Relaxed structures: P63mc BeO(0001)A on P63/mmc WS2(0001)

4 cells of BeO(0001)A on 3 of WS2(0001), with [2-1-10] along [1-100]; the film is strained by +2.0% and +2.0% in the plane and −0.6% along its normal. The learned potential PET-MAD placed the film on the substrate, for up to three pairs of terminations. DFT then relaxed up to 6 Å on each side of the interface, with the rest of the substrate held and the rest of the film rigid, and the same atoms of each slab alone.

The strained slab of P63mc BeO(0001)A alone (36 Be and 36 O atoms), relaxed in r2SCAN+rVV10:
72
Lattice="0 5.4861 0 -4.7511 -2.7431 0 0 0 32" pbc="T T F"
Be -3.753 -1.212 6.952
Be -1.304 0.201 6.952
Be -3.753 1.615 6.952
O -2.937 0.201 7.097
O -0.52 1.502 7.13
O -3.018 2.944 7.13
O -0.52 4.387 7.13
Be -0.581 1.608 8.721
Be -2.896 2.945 8.721
Be -0.581 4.281 8.721
Be -2.937 0.202 8.83
O -3.722 -1.159 9.29
O -1.365 0.202 9.29
O -3.722 1.562 9.29
O -1.353 2.944 9.301
Be -3.728 -1.17 10.929
Be -1.353 0.201 10.929
Be -3.728 1.573 10.929
Be -1.353 2.945 10.929
O -2.937 0.201 11.45
O -0.561 1.573 11.45
O -2.937 2.944 11.45
O -0.561 4.316 11.45
Be -2.937 0.204 13.101
Be -0.562 1.575 13.101
Be -2.937 2.946 13.101
Be -0.562 4.318 13.101
O -3.728 -1.168 13.62
O -1.353 0.204 13.62
O -3.728 1.575 13.62
O -1.353 2.947 13.62
Be -3.728 -1.17 15.27
Be -1.353 0.201 15.27
Be -3.728 1.573 15.27
Be -1.353 2.945 15.27
O -2.937 0.201 15.791
O -0.561 1.573 15.791
O -2.937 2.944 15.791
O -0.561 4.316 15.791
Be -2.937 0.204 17.442
Be -0.562 1.575 17.442
Be -2.937 2.946 17.442
Be -0.562 4.318 17.442
O -3.728 -1.168 17.961
O -1.353 0.204 17.961
O -3.728 1.575 17.961
O -1.353 2.947 17.961
Be -3.728 -1.17 19.611
Be -1.353 0.201 19.611
Be -3.728 1.573 19.611
Be -1.353 2.945 19.611
O -2.937 0.201 20.132
O -0.561 1.573 20.132
O -2.937 2.944 20.132
O -0.561 4.316 20.132
Be -2.936 0.2 21.747
Be -0.564 1.576 21.782
Be -2.933 2.943 21.782
Be -0.563 4.311 21.782
O -3.728 -1.171 22.266
O -1.352 0.2 22.266
O -3.728 1.572 22.266
O -1.353 2.945 22.395
Be -3.669 -1.069 23.879
Be -1.469 0.2 23.879
Be -3.666 1.471 23.878
Be -1.351 2.945 24.122
O -2.936 0.201 24.355
O -0.508 1.48 24.513
O -3.041 2.945 24.512
O -0.506 4.407 24.513
Be -4.518 -2.542 25.049

The interface (36 Be, 36 O, 24 S and 12 W atoms), relaxed in r2SCAN+rVV10:
108
Lattice="0 5.4861 0 -4.7511 -2.7431 0 0 0 56" pbc="T T F"
S -4.75 0.913 6.617
S -1.582 0.913 6.617
S -3.166 3.656 6.617
W -3.168 1.827 8.179
W -0.001 1.827 8.179
W -1.584 4.57 8.179
S -3.167 -1.829 9.741
S -1.584 0.914 9.741
S 0 3.657 9.741
S -1.584 -0.914 12.794
S -3.167 1.829 12.794
S 0 1.829 12.794
W -3.167 -1.829 14.355
W -1.584 0.914 14.355
W 0 3.657 14.355
S -1.584 -0.914 15.917
S -3.167 1.829 15.917
S 0 1.829 15.917
S -3.167 -1.829 19.003
S -1.584 0.914 19.003
S 0 3.657 19.003
W -1.584 -0.914 20.565
W -3.167 1.829 20.565
W 0 1.829 20.565
S -3.167 -1.829 22.127
S -1.584 0.914 22.127
S 0 3.657 22.127
S -3.168 0.001 25.169
S -4.745 2.744 25.169
S -1.581 2.75 25.169
W -1.581 -0.907 26.729
W -3.161 1.829 26.729
W -0.001 1.829 26.729
S -3.178 -0.005 28.288
S -4.734 2.738 28.288
S -1.581 2.762 28.288
O -1.58 0.92 30.561
Be -0.909 -0.24 31.521
Be -2.921 0.919 31.521
Be -0.91 2.081 31.521
O -4.747 0.92 31.863
Be -3.164 -1.823 32.109
O -4.694 -1.823 32.261
O -2.398 -0.498 32.261
O -2.398 2.337 32.261
Be -4.747 0.92 33.646
Be -2.362 -0.434 33.868
Be -0.016 0.92 33.868
Be -2.362 2.274 33.868
O -3.178 0.92 34.336
O -0.78 2.304 34.336
O -0.78 5.021 34.336
O -3.164 -1.823 34.375
Be -3.163 -1.823 35.986
Be -0.788 -0.452 35.986
Be -3.163 0.92 35.986
Be -0.788 2.291 35.986
O -4.748 -1.824 36.507
O -2.372 -0.452 36.507
O -4.748 0.92 36.507
O -2.372 2.291 36.507
Be -4.748 -1.821 38.158
Be -2.373 -0.45 38.158
Be -4.748 0.922 38.158
Be -2.373 2.293 38.158
O -3.163 -1.821 38.677
O -0.788 -0.45 38.677
O -3.163 0.922 38.677
O -0.788 2.294 38.677
Be -3.163 -1.823 40.327
Be -0.788 -0.452 40.327
Be -3.163 0.92 40.327
Be -0.788 2.291 40.327
O -4.748 -1.824 40.848
O -2.372 -0.452 40.848
O -4.748 0.92 40.848
O -2.372 2.291 40.848
Be -4.748 -1.821 42.499
Be -2.373 -0.45 42.499
Be -4.748 0.922 42.499
Be -2.373 2.293 42.499
O -3.163 -1.821 43.018
O -0.788 -0.45 43.018
O -3.163 0.922 43.018
O -0.788 2.294 43.018
Be -3.163 -1.823 44.669
Be -0.788 -0.452 44.669
Be -3.163 0.92 44.669
Be -0.788 2.291 44.669
O -4.748 -1.824 45.189
O -2.372 -0.452 45.189
O -4.748 0.92 45.189
O -2.372 2.291 45.189
Be -4.712 -1.822 46.824
Be -2.391 -0.483 46.824
Be -4.748 0.92 46.827
Be -2.391 2.323 46.824
O -3.164 -1.823 47.317
O -3.183 0.921 47.367
O -0.778 2.309 47.368
O -0.778 5.018 47.368
Be -0.936 -0.193 48.94
Be -2.865 0.92 48.94
Be -0.936 2.038 48.942
Be -3.164 -1.822 49.051
O -4.75 -1.821 49.439
O -2.369 -0.448 49.439
O -2.37 2.289 49.44

The strained slab of P63mc BeO(0001)A alone (36 Be and 36 O atoms), relaxed in r2SCAN+rVV10:
72
Lattice="0 5.4861 0 -4.7511 -2.7431 0 0 0 32" pbc="T T F"
O -1.582 0.92 6.549
Be -0.919 -0.23 7.513
Be -2.91 0.92 7.513
Be -0.918 2.07 7.513
O -4.75 0.92 7.865
Be -3.166 -1.823 8.12
O -4.697 -1.823 8.263
O -2.4 -0.497 8.263
O -2.4 2.337 8.263
Be -4.75 0.92 9.636
Be -2.363 -0.432 9.869
Be -0.021 0.92 9.869
Be -2.363 2.272 9.869
O -3.18 0.92 10.339
O -0.783 2.304 10.339
O -0.783 5.022 10.339
O -3.166 -1.823 10.376
Be -3.166 -1.823 11.986
Be -0.79 -0.451 11.986
Be -3.166 0.92 11.986
Be -0.79 2.292 11.986
O -4.75 -1.823 12.507
O -2.374 -0.451 12.507
O -4.75 0.92 12.507
O -2.374 2.292 12.507
Be -4.75 -1.821 14.158
Be -2.375 -0.449 14.158
Be -4.75 0.922 14.158
Be -2.375 2.294 14.158
O -3.166 -1.82 14.677
O -0.79 -0.449 14.677
O -3.166 0.923 14.677
O -0.79 2.294 14.677
Be -3.166 -1.823 16.328
Be -0.79 -0.451 16.328
Be -3.166 0.92 16.328
Be -0.79 2.292 16.328
O -4.75 -1.823 16.848
O -2.374 -0.451 16.848
O -4.75 0.92 16.848
O -2.374 2.292 16.848
Be -4.75 -1.821 18.5
Be -2.375 -0.449 18.5
Be -4.75 0.922 18.5
Be -2.375 2.294 18.5
O -3.166 -1.82 19.018
O -0.79 -0.449 19.018
O -3.166 0.923 19.018
O -0.79 2.294 19.018
Be -3.166 -1.823 20.669
Be -0.79 -0.451 20.669
Be -3.166 0.92 20.669
Be -0.79 2.292 20.669
O -4.75 -1.823 21.19
O -2.374 -0.451 21.19
O -4.75 0.92 21.19
O -2.374 2.292 21.19
Be -4.714 -1.822 22.824
Be -2.393 -0.482 22.824
Be -4.75 0.921 22.827
Be -2.393 2.324 22.824
O -3.166 -1.822 23.318
O -3.186 0.921 23.368
O -0.781 2.31 23.368
O -0.781 5.019 23.368
Be -0.938 -0.193 24.941
Be -2.867 0.921 24.941
Be -0.938 2.039 24.943
Be -3.166 -1.821 25.052
O -2.371 -0.448 25.439
O -0.001 0.922 25.44
O -2.372 2.29 25.44
